Relaxed structures from a DFT study of a vacancy of Al next to interstitial H in AlN (P63mc)

They can include metastable forms, forms that only their symmetry keeps from distorting, and reference structures, such as a clean host or a free molecule. Many lattices were held, and may come from another functional. Learned potentials proposed many of the starting structures, and made any amorphous part.

A supercell with the defect (35 Al, 1 H and 36 N atoms, charge -2), relaxed in r2SCAN:
72
Lattice="-7.7678 -2.6908 -4.9789 7.7678 2.6908 -4.9789 4.6607 -8.0725 4.9789" pbc="T T T"
N -1.552 -0.907 -8.103
N 1.565 -0.885 -8.073
Al -0.004 -1.79 -7.429
N -1.551 -4.492 -5.562
N 1.555 -4.507 -5.551
N 4.658 -4.474 -5.558
N -3.262 -1.866 -5.625
N 0.15 -1.861 -5.626
N 3.143 -1.794 -5.563
N 4.632 0.878 -5.559
Al 6.22 1.784 -5.067
Al 1.543 -6.277 -4.961
Al 4.649 -6.269 -4.962
Al 3.092 -3.579 -4.977
Al -3.103 -3.542 -4.988
Al -0.007 -3.534 -4.987
Al 1.538 -0.921 -4.984
Al 4.67 -0.894 -4.973
N -4.666 -6.282 -3.064
N -1.558 -6.276 -3.071
N 1.542 -6.281 -3.065
N 4.658 -6.273 -3.065
N 7.755 -6.273 -3.072
N -3.107 -3.593 -3.077
N 0.005 -3.592 -3.074
N 3.107 -3.591 -3.072
N 6.212 -3.59 -3.069
N 1.575 -0.891 -3.07
N 4.674 -0.912 -3.087
N 7.768 -0.912 -3.089
N -1.549 -0.874 -2.828
Al -3.111 -7.174 -2.478
Al -0.006 -7.184 -2.478
Al 3.103 -7.209 -2.525
Al 6.217 -7.181 -2.486
Al -4.663 -4.473 -2.48
Al -1.553 -4.469 -2.494
Al 1.547 -4.484 -2.486
Al 4.658 -4.486 -2.478
Al 7.77 -4.494 -2.484
Al -3.079 -1.775 -2.517
Al -0.019 -1.771 -2.513
Al 3.119 -1.785 -2.474
Al 6.218 -1.787 -2.478
Al 9.31 -1.789 -2.465
Al 4.669 0.897 -2.448
N -1.597 -9.857 -0.581
N -0.016 -7.176 -0.579
N 6.216 -7.177 -0.587
N 3.105 -7.109 -0.62
N -1.54 -4.485 -0.592
N 1.561 -4.506 -0.585
N 4.662 -4.494 -0.577
N 7.762 -4.487 -0.584
N 0.041 -1.818 -0.579
N 3.111 -1.83 -0.58
N 10.865 -4.444 -0.545
H 3.11 -8.09 -0.29
Al 0.013 -8.998 -0.005
Al -1.557 -6.272 0.008
Al 1.532 -6.292 0.02
Al 4.68 -6.291 0.019
Al 7.769 -6.29 0.005
Al 0.013 -3.587 0.004
Al 3.104 -3.597 0.013
Al 6.214 -3.58 0.007
Al 1.567 -0.898 -0.004
N 1.55 -6.273 1.911
N 4.66 -6.27 1.91
N 7.756 -6.266 1.89
Al 3.106 -7.192 2.518
Al 6.22 -7.178 2.504

A supercell with the defect (35 Al, 1 H and 36 N atoms, charge -2), relaxed in HSE06:
72
Lattice="-7.7678 -2.6908 -4.9789 7.7678 2.6908 -4.9789 4.6607 -8.0725 4.9789" pbc="T T T"
N -1.552 -0.907 -8.103
N 1.566 -0.885 -8.073
Al -0.003 -1.79 -7.43
N -1.551 -4.492 -5.562
N 1.556 -4.508 -5.55
N 4.658 -4.474 -5.558
N -3.264 -1.867 -5.626
N 0.152 -1.862 -5.627
N 3.144 -1.795 -5.562
N 4.632 0.878 -5.558
Al 6.22 1.783 -5.066
Al 1.543 -6.277 -4.961
Al 4.648 -6.269 -4.962
Al 3.092 -3.578 -4.977
Al -3.104 -3.542 -4.989
Al -0.006 -3.534 -4.988
Al 1.539 -0.922 -4.985
Al 4.671 -0.894 -4.973
N -4.666 -6.281 -3.064
N -1.558 -6.276 -3.07
N 1.542 -6.281 -3.064
N 4.658 -6.273 -3.065
N 7.755 -6.274 -3.072
N -3.107 -3.593 -3.077
N 0.005 -3.592 -3.074
N 3.107 -3.59 -3.071
N 6.212 -3.59 -3.069
N 1.576 -0.891 -3.07
N 4.675 -0.912 -3.087
N 7.768 -0.913 -3.089
N -1.549 -0.874 -2.827
Al -3.111 -7.174 -2.478
Al -0.007 -7.184 -2.478
Al 3.103 -7.208 -2.526
Al 6.217 -7.181 -2.487
Al -4.663 -4.473 -2.48
Al -1.553 -4.469 -2.494
Al 1.547 -4.484 -2.486
Al 4.658 -4.486 -2.478
Al 7.77 -4.494 -2.485
Al -3.079 -1.775 -2.516
Al -0.019 -1.771 -2.512
Al 3.119 -1.784 -2.474
Al 6.218 -1.787 -2.478
Al 9.309 -1.789 -2.465
Al 4.668 0.897 -2.448
N -1.599 -9.857 -0.581
N -0.016 -7.176 -0.579
N 6.215 -7.177 -0.587
N 3.105 -7.11 -0.62
N -1.54 -4.485 -0.592
N 1.561 -4.506 -0.584
N 4.662 -4.494 -0.576
N 7.761 -4.488 -0.584
N 0.04 -1.818 -0.578
N 3.11 -1.831 -0.58
N 10.864 -4.444 -0.544
H 3.11 -8.089 -0.29
Al 0.012 -8.999 -0.006
Al -1.557 -6.272 0.008
Al 1.533 -6.291 0.02
Al 4.68 -6.29 0.019
Al 7.769 -6.29 0.005
Al 0.013 -3.587 0.004
Al 3.104 -3.597 0.013
Al 6.214 -3.58 0.007
Al 1.567 -0.898 -0.004
N 1.55 -6.273 1.911
N 4.66 -6.27 1.911
N 7.756 -6.266 1.89
Al 3.106 -7.193 2.519
Al 6.22 -7.178 2.504

A supercell with the defect (35 Al, 1 H and 36 N atoms, charge -2), relaxed in PBEsol:
72
Lattice="-7.7678 -2.6908 -4.9789 7.7678 2.6908 -4.9789 4.6607 -8.0725 4.9789" pbc="T T T"
N -1.552 -0.908 -8.114
N 1.563 -0.886 -8.073
Al -0.007 -1.787 -7.431
N -1.552 -4.493 -5.561
N 4.656 -4.472 -5.556
N -3.243 -1.853 -5.618
N 0.13 -1.847 -5.619
N 3.141 -1.792 -5.562
N 4.632 0.879 -5.566
N 1.552 -4.504 -5.548
Al 6.222 1.784 -5.075
Al 1.542 -6.276 -4.96
Al 4.648 -6.267 -4.961
Al 3.09 -3.577 -4.976
Al -3.1 -3.54 -4.989
Al -0.01 -3.532 -4.988
Al 1.537 -0.918 -4.985
Al 4.671 -0.891 -4.975
N -4.667 -6.281 -3.063
N -1.558 -6.275 -3.069
N 1.543 -6.282 -3.062
N 4.656 -6.273 -3.062
N 7.753 -6.272 -3.073
N -3.109 -3.593 -3.077
N 0.006 -3.592 -3.074
N 3.107 -3.588 -3.07
N 6.211 -3.589 -3.067
N 1.578 -0.89 -3.071
N 4.675 -0.909 -3.087
N 7.767 -0.909 -3.089
N -1.549 -0.872 -2.844
Al -3.111 -7.173 -2.477
Al -0.007 -7.183 -2.477
Al 3.102 -7.213 -2.522
Al 6.216 -7.181 -2.486
Al -4.665 -4.472 -2.48
Al -1.554 -4.468 -2.494
Al 1.548 -4.484 -2.485
Al 4.657 -4.486 -2.477
Al 7.77 -4.492 -2.484
Al -3.081 -1.774 -2.524
Al -0.017 -1.771 -2.52
Al 3.12 -1.783 -2.474
Al 6.218 -1.786 -2.478
Al 9.308 -1.787 -2.464
Al 4.672 0.9 -2.449
N -1.595 -9.855 -0.58
N -0.018 -7.175 -0.578
N 6.217 -7.177 -0.586
N 3.105 -7.132 -0.614
N -1.54 -4.484 -0.591
N 1.563 -4.51 -0.584
N 4.661 -4.498 -0.575
N 7.761 -4.487 -0.583
N 0.043 -1.818 -0.586
N 3.114 -1.827 -0.578
N 10.864 -4.442 -0.548
H 3.111 -8.128 -0.279
Al 0.014 -8.996 -0.005
Al -1.558 -6.27 0.009
Al 1.536 -6.298 0.019
Al 4.676 -6.297 0.018
Al 7.77 -6.29 0.004
Al 0.015 -3.587 0.002
Al 3.104 -3.597 0.014
Al 6.213 -3.582 0.007
Al 1.568 -0.896 -0.006
N 1.549 -6.271 1.912
N 4.661 -6.269 1.911
N 7.76 -6.266 1.891
Al 3.106 -7.188 2.516
Al 6.221 -7.177 2.504

A supercell with the defect (35 Al, 1 H and 36 N atoms, charge -2), relaxed in RPBE:
72
Lattice="-7.7678 -2.6908 -4.9789 7.7678 2.6908 -4.9789 4.6607 -8.0725 4.9789" pbc="T T T"
N -1.552 -0.909 -8.109
N 1.561 -0.887 -8.072
Al -0.008 -1.788 -7.425
N -1.552 -4.493 -5.56
N 4.656 -4.473 -5.555
N -3.229 -1.846 -5.611
N 0.116 -1.841 -5.612
N 3.139 -1.792 -5.562
N 4.635 0.88 -5.567
N 1.551 -4.503 -5.548
Al 6.222 1.783 -5.068
Al 1.542 -6.277 -4.96
Al 4.649 -6.269 -4.962
Al 3.09 -3.577 -4.976
Al -3.1 -3.537 -4.989
Al -0.012 -3.529 -4.988
Al 1.533 -0.92 -4.985
Al 4.67 -0.891 -4.975
N -4.667 -6.281 -3.063
N -1.558 -6.276 -3.069
N 1.544 -6.282 -3.061
N 4.656 -6.274 -3.062
N 7.753 -6.273 -3.073
N -3.109 -3.593 -3.077
N 0.005 -3.592 -3.074
N 3.107 -3.589 -3.07
N 6.211 -3.59 -3.067
N 1.577 -0.89 -3.071
N 4.675 -0.908 -3.086
N 7.767 -0.909 -3.088
N -1.549 -0.872 -2.87
Al -3.111 -7.174 -2.477
Al -0.006 -7.184 -2.477
Al 3.103 -7.214 -2.521
Al 6.216 -7.182 -2.487
Al -4.665 -4.472 -2.481
Al -1.554 -4.469 -2.494
Al 1.547 -4.484 -2.486
Al 4.657 -4.486 -2.477
Al 7.77 -4.493 -2.484
Al -3.077 -1.773 -2.528
Al -0.02 -1.769 -2.524
Al 3.119 -1.783 -2.474
Al 6.218 -1.786 -2.478
Al 9.309 -1.788 -2.464
Al 4.673 0.9 -2.444
N -1.593 -9.856 -0.58
N -0.017 -7.176 -0.577
N 6.217 -7.178 -0.586
N 3.105 -7.135 -0.612
N -1.541 -4.485 -0.591
N 1.563 -4.51 -0.583
N 4.66 -4.498 -0.575
N 7.761 -4.488 -0.583
N 0.041 -1.817 -0.587
N 3.114 -1.826 -0.578
N 10.865 -4.445 -0.548
H 3.11 -8.12 -0.276
Al 0.018 -8.998 -0.006
Al -1.558 -6.271 0.009
Al 1.535 -6.298 0.02
Al 4.677 -6.298 0.019
Al 7.771 -6.291 0.003
Al 0.014 -3.587 0.002
Al 3.105 -3.597 0.014
Al 6.213 -3.582 0.007
Al 1.567 -0.897 -0.006
N 1.55 -6.272 1.913
N 4.661 -6.27 1.912
N 7.761 -6.267 1.891
Al 3.106 -7.193 2.513
Al 6.222 -7.177 2.503
